Relaxed crystal structures

GdNiZn (P-62m), relaxed in r2SCAN:
{"group": "P-62m", "cell": {"a": 7.024, "c": 3.764}, "sites": [["Gd", "3f", 0.4123, 0, 0], ["Ni", "1a", 0, 0, 0], ["Ni", "2d", "1/3", "2/3", 0.5], ["Zn", "3g", 0.7628, 0, 0.5]]}

LaNiZn (P-62m), relaxed in r2SCAN:
{"group": "P-62m", "cell": {"a": 7.245, "c": 3.906}, "sites": [["La", "3f", 0.4189, 0, 0], ["Ni", "1a", 0, 0, 0], ["Ni", "2d", "1/3", "2/3", 0.5], ["Zn", "3g", 0.7771, 0, 0.5]]}

YNiIn (P-62m), relaxed in r2SCAN:
{"group": "P-62m", "cell": {"a": 7.43, "c": 3.767}, "sites": [["Y", "3f", 0.4112, 0, 0], ["Ni", "1a", 0, 0, 0], ["Ni", "2d", "1/3", "2/3", 0.5], ["In", "3g", 0.7468, 0, 0.5]]}

YNiAl (P-62m), relaxed in r2SCAN:
{"group": "P-62m", "cell": {"a": 7.017, "c": 3.809}, "sites": [["Y", "3f", 0.4181, 0, 0], ["Ni", "1a", 0, 0, 0], ["Ni", "2d", "1/3", "2/3", 0.5], ["Al", "3g", 0.7661, 0, 0.5]]}

YScNi (P-62m), relaxed in r2SCAN:
{"group": "P-62m", "cell": {"a": 6.844, "c": 4.697}, "sites": [["Y", "3f", 0.402, 0, 0], ["Ni", "1a", 0, 0, 0], ["Ni", "2d", "1/3", "2/3", 0.5], ["Sc", "3g", 0.7334, 0, 0.5]]}

YMgNi (P-62m), relaxed in r2SCAN:
{"group": "P-62m", "cell": {"a": 7.306, "c": 3.899}, "sites": [["Y", "3f", 0.4133, 0, 0], ["Ni", "1a", 0, 0, 0], ["Ni", "2d", "1/3", "2/3", 0.5], ["Mg", "3g", 0.7587, 0, 0.5]]}

YScNi (P-62m), relaxed in PBE:
{"group": "P-62m", "cell": {"a": 6.897, "c": 4.664}, "sites": [["Y", "3f", 0.403, 0, 0], ["Ni", "1a", 0, 0, 0], ["Ni", "2d", "1/3", "2/3", 0.5], ["Sc", "3g", 0.7355, 0, 0.5]]}

LuNiIn (P-62m), relaxed in r2SCAN:
{"group": "P-62m", "cell": {"a": 7.307, "c": 3.695}, "sites": [["Lu", "3f", 0.4094, 0, 0], ["Ni", "1a", 0, 0, 0], ["Ni", "2d", "1/3", "2/3", 0.5], ["In", "3g", 0.7435, 0, 0.5]]}

Y3Sc4Ni2 (P-62m), relaxed in r2SCAN:
{"group": "P-62m", "cell": {"a": 7.066, "c": 4.861}, "sites": [["Y", "3f", 0.4284, 0, 0], ["Sc", "1a", 0, 0, 0], ["Ni", "2d", "1/3", "2/3", 0.5], ["Sc", "3g", 0.716, 0, 0.5]]}

Sc2Ni (P-62m), relaxed in r2SCAN:
{"group": "P-62m", "cell": {"a": 6.616, "c": 4.459}, "sites": [["Sc", "3f", 0.4075, 0, 0], ["Ni", "1a", 0, 0, 0], ["Ni", "2d", "1/3", "2/3", 0.5], ["Sc", "3g", 0.7347, 0, 0.5]]}

Y3Sc3CoNi2 (P-62m), relaxed in r2SCAN:
{"group": "P-62m", "cell": {"a": 6.854, "c": 4.642}, "sites": [["Y", "3f", 0.402, 0, 0], ["Co", "1a", 0, 0, 0], ["Ni", "2d", "1/3", "2/3", 0.5], ["Sc", "3g", 0.7384, 0, 0.5]]}

GdNiIn (P-62m), relaxed in r2SCAN:
{"group": "P-62m", "cell": {"a": 7.419, "c": 3.852}, "sites": [["Gd", "3f", 0.412, 0, 0], ["Ni", "1a", 0, 0, 0], ["Ni", "2d", "1/3", "2/3", 0.5], ["In", "3g", 0.7498, 0, 0.5]]}

YScNi (P-62m), relaxed in BEEF-vdW:
{"group": "P-62m", "cell": {"a": 6.912, "c": 4.669}, "sites": [["Y", "3f", 0.4043, 0, 0], ["Ni", "1a", 0, 0, 0], ["Ni", "2d", "1/3", "2/3", 0.5], ["Sc", "3g", 0.7368, 0, 0.5]]}

YNiIn (P-62m), relaxed in BEEF-vdW:
{"group": "P-62m", "cell": {"a": 7.446, "c": 3.88}, "sites": [["Y", "3f", 0.4093, 0, 0], ["Ni", "1a", 0, 0, 0], ["Ni", "2d", "1/3", "2/3", 0.5], ["In", "3g", 0.7465, 0, 0.5]]}

YScNi (Pnma), relaxed in r2SCAN:
{"group": "Pnma", "cell": {"a": 6.726, "b": 4.631, "c": 8.11}, "sites": [["Y", "4c", 0.0228, 0.25, 0.6723], ["Sc", "4c", 0.1341, 0.25, 0.0801], ["Ni", "4c", 0.7596, 0.25, 0.092]]}

YScNi (P4/mbm), relaxed in r2SCAN:
{"group": "P4/mbm", "cell": {"a": 6.59, "c": 5.936}, "sites": [["Y", "4g", 0.1806, 0.6806, 0], ["Sc", "4h", 0.6785, 0.1785, 0.5], ["Ni", "4e", 0, 0, 0.2813]]}
